Relaxed structures from a DFT study of these cases:
- an O vacancy with added 2 F near the interface of amorphous HfO2 on amorphous In3GaZn2O8
- an O vacancy near the interface of amorphous HfO2 on amorphous In3GaZn2O8

They can include metastable forms and reference structures, such as a clean host or a free molecule. Learned potentials proposed many of the starting structures, and made any amorphous part.

A periodic cell (F2Ga10Hf40In30O159Zn20), relaxed in HSE06:
261
Lattice="11 0 0 0 11 0 0 0 26.6804" pbc="T T T"
F 8.054 1.027 0.03
In 1.74 9.133 0.149
O 4.354 5.738 0.289
O 4.342 0.276 0.705
O 3.571 8.297 0.651
Ga 0.888 4.059 0.78
O 10.571 5.409 0.967
O 0.304 7.812 0.962
In 9.844 1.799 1.075
Zn 5.12 1.977 1.147
O 6.866 9.822 1.177
Zn 6.816 7.318 1.336
O 8.764 7.44 1.439
O 7.027 5.263 1.457
In 2.241 0.873 1.688
In 9.861 9.352 1.791
O 0.877 10.226 1.846
O 0.771 2.469 1.874
O 1.973 5.067 1.977
In 4.851 9.602 1.964
In 3.675 6.525 2.058
Zn 7.229 0.344 2.347
In 8.924 5.297 2.301
Ga 0.691 6.475 2.266
O 9.202 0.285 2.438
O 3.653 2.231 2.534
O 6.576 2.296 2.458
Zn 5.985 4.126 2.574
O 5.385 7.642 2.696
O 9.287 3.194 2.765
O 2.083 7.421 3.085
O 3.184 10.428 3.051
Zn 3.021 3.862 3.298
O 4.622 5.078 3.464
O 10.473 6.088 3.599
O 5.797 10.754 3.609
In 1.59 9.284 3.706
Zn 4.226 0.898 3.926
O 10.318 9.111 3.886
Zn 7.842 2.45 3.969
In 0.046 3.338 4.038
O 7.889 5.622 4.204
O 0.586 1.316 4.411
In 9.939 0.093 4.56
In 5.761 6.609 4.633
In 9.23 7.404 4.666
O 1.847 4.046 4.776
O 7.277 8.129 4.821
O 8.03 0.7 4.944
In 6.618 9.947 5.361
O 3.445 1.337 5.575
O 9.796 3.725 5.631
O 3.807 6.941 5.64
O 7.061 3.113 5.656
Ga 8.083 4.68 5.84
O 1.829 9.285 5.763
In 2.599 5.296 6.239
In 1.502 1.088 6.3
O 6.318 5.549 6.332
O 4.732 9.716 6.362
Ga 3.341 8.479 6.536
O 9.872 7.915 6.552
O 10.623 10.978 6.571
In 7.614 1.448 6.947
Zn 5.507 3.607 6.868
Ga 4.243 0.41 6.964
Zn 0.306 9.134 7.004
O 7.444 10.38 7.212
O 5.564 1.586 7.407
O 3.847 4.296 7.492
O 8.792 5.301 7.46
O 1.007 5.508 7.492
In 10.563 3.964 7.663
O 2.714 0.259 7.945
O 0.83 2.238 7.941
Ga 9.131 7.031 7.944
O 9.073 2.309 8.062
Zn 6.352 6.052 8.163
O 2.809 8.092 8.259
In 10.273 0.556 8.583
O 7.521 7.555 8.733
O 6.331 4.082 8.798
O 0.464 9.741 8.888
Zn 1.46 6.705 8.993
In 7.024 9.658 9.091
O 10.393 7.009 9.289
Zn 5.43 1.334 9.434
Zn 2.108 1.919 9.381
In 4.302 4.458 9.544
In 2.591 9.765 9.546
O 5.026 10.4 9.568
O 7.297 1.262 9.727
In 8.018 3.36 9.744
O 9.022 10.033 9.745
O 10.029 4.226 9.789
O 5.259 6.409 9.825
O 3.974 2.45 9.885
O 2.651 5.635 10.248
Ga 10.485 8.784 10.27
O 10.414 1.187 10.526
O 1.31 8.005 10.721
O 2.307 0.434 10.757
Ga 9.789 5.891 10.777
In 6.99 7.041 10.982
In 3.762 7.163 11.131
O 1.638 2.95 11.19
O 7.997 5.257 11.158
O 6.632 9.056 11.157
In 8.511 0.581 11.259
O 9.149 7.648 11.325
O 3.567 9.133 11.514
Ga 5.155 10.119 11.533
In 10.6 3.018 11.585
O 8.507 2.702 11.767
Zn 0.746 0.369 11.856
In 3.554 1.909 11.926
O 4.034 4.053 12.109
In 2.023 4.769 12.108
O 10.789 9.671 12.087
O 5.418 0.877 12.212
O 10.863 5.22 12.165
O 5.394 6.737 12.539
In 1.302 8.3 12.789
Zn 8.033 4.203 12.902
O 8.046 10.685 13.023
In 9.105 8.785 13.082
O 10.815 1.505 13.158
O 2.593 6.581 13.162
Ga 4.961 5.088 13.271
O 2.615 1.002 13.566
O 5.191 9.849 13.651
O 6.382 4.091 13.797
O 1.221 3.92 13.946
O 10.68 7.476 13.858
Zn 5.86 8.043 13.969
O 7.717 7.732 14.095
Hf 6.352 0.407 14.205
Zn 3.368 10.36 14.328
O 9.185 4.584 14.413
Hf 10.96 5.566 14.368
O 2.228 8.761 14.64
Zn 9.786 0.728 14.705
Hf 1.185 2.021 14.684
O 4.31 5.295 15.007
O 5.208 1.923 15.088
Hf 3.125 6.993 15.342
O 8.068 0.45 15.383
O 0.493 10.948 15.385
Zn 8.281 6.712 15.569
O 10.44 2.438 15.664
O 4.887 7.971 15.663
Hf 5.817 3.895 15.77
O 1.476 5.905 15.807
O 2.461 2.373 16.225
O 9.999 5.945 16.245
O 5.849 10.753 16.162
O 3.118 10.709 16.284
O 7.478 2.806 16.384
Hf 9.248 3.862 16.435
O 6.948 5.443 16.387
Hf 1.369 9.73 16.671
Hf 4.338 1.206 16.834
O 7.64 7.924 17.063
O 2.473 7.824 17.244
Hf 5.81 8.928 17.193
Hf 7.786 0.918 17.31
O 4.658 3.391 17.337
O 10.793 8.288 17.362
O 0.138 4.121 17.589
Hf 0.642 6.414 17.631
O 9.475 10.691 17.657
Hf 2.018 3.317 17.904
O 9.241 2.086 18.238
O 8.638 4.666 18.216
O 5.94 1.262 18.306
Hf 7.078 6.025 18.35
Hf 9.046 8.815 18.331
O 5.314 7.387 18.428
O 4.51 9.892 18.528
O 7.221 10.026 18.481
O 1.294 10.678 18.461
O 3.364 1.886 18.669
O 2.177 5.188 18.696
O 0.888 2.14 19.105
Hf 10.484 0.57 19.221
O 5.996 4.792 19.329
Hf 5.241 2.984 19.431
Hf 10.062 3.689 19.423
Hf 3.638 8.152 19.419
O 10.68 5.898 19.502
O 8.337 7.205 19.51
O 1.53 7.734 19.758
O 10.053 9.476 19.961
Hf 5.918 10.697 20.018
Hf 2.501 0.665 20.069
O 6.819 2.394 20.503
Hf 1.533 5.795 20.62
O 3.649 6.541 20.637
O 4.516 1.011 20.719
O 9.825 1.959 20.699
O 8.721 4.502 20.735
O 2.737 9.727 20.75
O 5.093 9.032 20.914
O 0.643 0.2 20.974
O 0.495 4.002 21.007
O 4.294 3.664 21.12
Hf 9.279 6.35 21.137
Hf 0.723 9.098 21.199
O 7.454 10.582 21.256
O 2.29 1.919 21.697
O 0.082 7.004 21.878
Hf 7.495 3.459 21.969
Hf 0.311 2.158 22.062
O 7.942 7.544 22.131
Hf 4.41 5.472 22.21
O 6.426 5.16 22.385
O 2.249 5.637 22.51
Hf 4.117 2.136 22.625
Hf 3.958 9.138 22.631
Hf 8.206 9.457 22.611
O 10.214 9.511 22.717
O 1.996 8.553 22.815
O 8.859 5.316 23.094
O 4.228 0.056 23.152
O 6.165 2.296 23.244
O 8.827 2.59 23.302
O 4.697 7.3 23.29
O 4.002 4.024 23.586
O 0.526 0.702 23.681
F 6.421 9.256 23.692
O 0.376 3.27 23.801
Hf 1.317 6.854 23.792
Hf 7.372 6.461 23.894
O 8.465 10.84 24.276
O 3.182 1.858 24.542
Hf 7.437 1.683 24.647
Hf 9.661 4.185 24.646
O 8.501 8.147 24.614
Hf 10.448 10.276 24.664
O 5.739 5.662 24.93
O 10.861 5.961 24.872
O 3.771 9.19 24.855
O 2.753 6.269 25.052
O 0.499 8.542 25.144
Hf 1.109 1.935 25.219
Hf 4.041 0.147 25.269
O 6.09 0.241 25.351
Hf 4.466 7.317 25.505
O 8.02 3.32 25.569
Hf 3.872 4.28 25.559
O 8.43 5.8 25.601
Hf 7.35 9.663 25.876
O 10.684 0.708 26.103
O 2.131 0.171 26.203
Hf 9.82 7.237 26.156
O 6.278 7.987 26.168
O 5.296 3.127 26.325
O 10.62 3.193 26.256
O 2.197 3.465 26.292
Zn 6.757 4.608 26.333
O 9.361 9.436 26.448

A periodic cell (F2Ga10Hf40In30O159Zn20), relaxed in HSE06:
261
Lattice="11 0 0 0 11 0 0 0 26.6804" pbc="T T T"
In 1.705 9.215 0.24
O 4.343 5.742 0.309
O 4.753 0.114 0.654
O 3.471 8.274 0.705
Ga 0.862 4.106 0.796
O 10.545 5.429 0.97
In 9.801 1.851 1.074
O 0.389 7.79 1.109
Zn 5.079 1.929 1.16
Zn 6.858 7.319 1.404
O 7.368 9.778 1.382
O 7.041 5.27 1.45
O 8.809 7.377 1.54
In 9.605 9.413 1.782
In 2.011 0.921 1.863
O 0.689 2.577 1.943
O 0.711 10.241 1.879
O 1.953 5.081 2.014
In 4.84 9.524 1.959
In 3.655 6.527 2.074
In 8.91 5.296 2.363
Ga 0.73 6.481 2.416
Zn 7.205 0.384 2.454
O 9.219 0.419 2.482
O 3.586 2.177 2.501
O 6.514 2.289 2.511
Zn 5.954 4.128 2.507
O 5.376 7.629 2.736
O 9.235 3.228 2.787
O 3.103 10.411 2.963
O 2.12 7.395 3.246
Zn 3.028 3.837 3.312
O 4.611 5.057 3.456
O 5.738 10.683 3.598
O 10.48 6.027 3.674
In 1.502 9.275 3.69
Zn 4.179 0.832 3.9
O 10.221 9.116 3.87
Zn 7.816 2.48 3.995
In 0.027 3.351 4.057
O 7.878 5.625 4.242
O 0.612 1.294 4.37
In 9.916 0.114 4.556
In 5.732 6.587 4.667
In 9.202 7.406 4.681
O 1.85 4.02 4.788
O 7.979 0.681 4.931
O 7.242 8.102 4.864
In 6.59 9.925 5.371
O 3.435 1.311 5.552
O 9.773 3.681 5.648
O 7.049 3.103 5.687
O 3.8 6.92 5.675
O 1.799 9.308 5.744
Ga 8.065 4.67 5.869
In 1.493 1.073 6.291
In 2.587 5.278 6.257
O 6.297 5.525 6.356
O 4.703 9.707 6.356
Ga 3.304 8.476 6.518
O 9.863 7.913 6.56
O 10.601 10.993 6.558
Zn 5.49 3.592 6.894
Ga 4.227 0.402 6.96
In 7.597 1.429 6.956
Zn 0.288 9.141 7.002
O 7.424 10.366 7.217
O 5.546 1.571 7.413
O 3.826 4.272 7.512
O 8.791 5.296 7.466
O 0.988 5.494 7.495
In 10.55 3.95 7.678
O 2.699 0.254 7.939
O 0.818 2.224 7.933
Ga 9.12 7.028 7.95
O 9.055 2.298 8.07
Zn 6.332 6.047 8.181
O 2.767 8.094 8.238
In 10.262 0.556 8.586
O 7.509 7.546 8.737
O 6.317 4.072 8.814
O 0.445 9.745 8.88
Zn 1.445 6.699 8.993
In 7.009 9.648 9.1
O 10.382 7.001 9.292
Zn 5.415 1.316 9.443
Zn 2.097 1.909 9.377
In 2.579 9.753 9.546
In 4.29 4.447 9.565
O 5.009 10.384 9.571
O 7.283 1.246 9.732
O 9.008 10.026 9.745
In 8.003 3.346 9.757
O 10.013 4.214 9.795
O 5.246 6.404 9.834
O 3.961 2.435 9.886
O 2.637 5.633 10.248
Ga 10.471 8.78 10.268
O 10.4 1.181 10.53
O 1.297 8.012 10.71
O 2.293 0.423 10.752
Ga 9.775 5.882 10.78
In 6.981 7.033 10.993
In 3.752 7.151 11.148
O 1.626 2.94 11.182
O 7.985 5.247 11.165
O 6.623 9.049 11.163
In 8.501 0.568 11.265
O 9.137 7.64 11.326
O 3.553 9.123 11.514
Ga 5.142 10.11 11.543
In 10.59 3.009 11.596
O 8.494 2.69 11.775
Zn 0.735 0.361 11.856
In 3.541 1.898 11.925
O 4.032 4.049 12.098
In 2.014 4.756 12.104
O 10.774 9.666 12.082
O 5.407 0.874 12.211
O 10.855 5.211 12.16
O 5.389 6.723 12.544
In 1.294 8.299 12.78
Zn 8.021 4.193 12.909
O 8.044 10.68 13.035
O 2.585 6.571 13.145
In 9.099 8.776 13.084
O 10.807 1.493 13.161
Ga 4.954 5.074 13.277
O 2.605 0.994 13.563
O 5.185 9.842 13.638
O 6.372 4.077 13.807
O 10.676 7.467 13.849
O 1.212 3.901 13.937
Zn 5.856 8.039 13.964
O 7.711 7.719 14.09
Hf 6.341 0.406 14.212
Zn 3.36 10.35 14.323
O 9.182 4.574 14.41
Hf 10.957 5.555 14.358
O 2.225 8.755 14.618
Zn 9.774 0.714 14.701
Hf 1.178 2.005 14.692
O 4.3 5.285 15.008
O 5.201 1.921 15.104
Hf 3.116 6.995 15.331
O 8.06 0.446 15.397
O 0.48 10.938 15.387
Zn 8.281 6.706 15.569
O 10.43 2.426 15.665
O 4.882 7.959 15.651
Hf 5.805 3.892 15.783
O 1.477 5.885 15.786
O 5.819 10.737 16.133
O 2.456 2.356 16.231
O 10.005 5.94 16.233
O 3.098 10.705 16.273
O 7.478 2.811 16.394
Hf 9.252 3.859 16.433
O 6.945 5.439 16.39
Hf 1.356 9.736 16.693
Hf 4.331 1.179 16.842
O 7.658 7.916 17.06
O 2.439 7.82 17.211
Hf 5.823 8.92 17.17
Hf 7.807 0.93 17.321
O 4.637 3.393 17.349
O 10.787 8.286 17.362
O 0.154 4.118 17.582
Hf 0.647 6.412 17.604
O 9.497 10.704 17.68
Hf 2.038 3.315 17.906
O 9.256 2.097 18.247
O 8.66 4.676 18.21
O 5.948 1.264 18.301
Hf 7.094 6.028 18.349
Hf 9.054 8.824 18.343
O 5.324 7.391 18.415
O 7.226 10.031 18.427
O 4.518 9.91 18.479
O 1.302 10.698 18.48
O 3.372 1.876 18.685
O 2.189 5.19 18.69
O 0.9 2.16 19.131
Hf 10.495 0.575 19.25
O 6.012 4.789 19.329
Hf 5.24 2.989 19.435
Hf 10.085 3.703 19.419
Hf 3.677 8.18 19.431
O 10.717 5.915 19.493
O 8.361 7.207 19.497
O 1.574 7.761 19.788
O 10.109 9.463 19.961
Hf 5.942 10.716 19.983
Hf 2.507 0.692 20.111
O 6.839 2.39 20.473
Hf 1.571 5.813 20.611
O 3.68 6.533 20.619
O 4.535 1.011 20.749
O 9.832 1.989 20.708
O 8.73 4.533 20.714
O 5.076 9.03 20.824
O 2.748 9.762 20.772
O 0.641 0.22 21.02
O 0.491 4.031 21.034
O 4.317 3.677 21.137
Hf 9.333 6.371 21.124
O 7.552 10.577 21.113
Hf 0.751 9.099 21.226
O 2.294 1.974 21.718
Hf 7.524 3.458 21.922
O 0.137 7.015 21.886
Hf 0.313 2.189 22.079
O 8.001 7.565 22.09
Hf 4.436 5.505 22.208
O 6.454 5.151 22.396
O 2.294 5.639 22.51
Hf 4.033 9.211 22.625
Hf 8.114 9.488 22.619
Hf 4.116 2.178 22.663
O 2.042 8.569 22.843
O 10.179 9.441 22.784
O 8.947 5.356 23.071
F 6.08 9.652 23.092
O 4.029 0.142 23.196
O 6.198 2.293 23.207
O 8.88 2.611 23.263
O 4.751 7.323 23.296
O 4.081 4.071 23.623
O 0.585 0.699 23.73
O 0.404 3.271 23.839
Hf 7.376 6.478 23.833
Hf 1.384 6.874 23.79
O 8.526 10.877 24.277
O 7.722 8.386 24.464
Hf 7.495 1.704 24.59
Hf 9.699 4.233 24.612
O 3.223 1.953 24.652
Hf 10.484 10.261 24.652
O 10.969 5.935 24.92
O 3.826 9.229 24.882
O 5.828 5.799 25.014
O 2.807 6.276 25.05
O 6.142 0.247 25.209
O 0.575 8.529 25.214
Hf 4.089 0.171 25.314
Hf 1.133 1.938 25.267
O 8.018 3.401 25.499
Hf 4.486 7.353 25.539
Hf 3.844 4.282 25.592
O 8.515 5.973 25.551
Hf 7.331 9.736 25.997
O 10.74 0.651 26.165
O 10.597 3.182 26.27
O 2.154 3.521 26.323
Zn 6.771 4.639 26.326
Hf 10.042 7.114 26.349
O 9.374 9.21 26.304
O 2.264 0.284 26.425
O 5.288 3.175 26.411
O 6.053 8.259 26.527
F 8.055 1.039 26.658
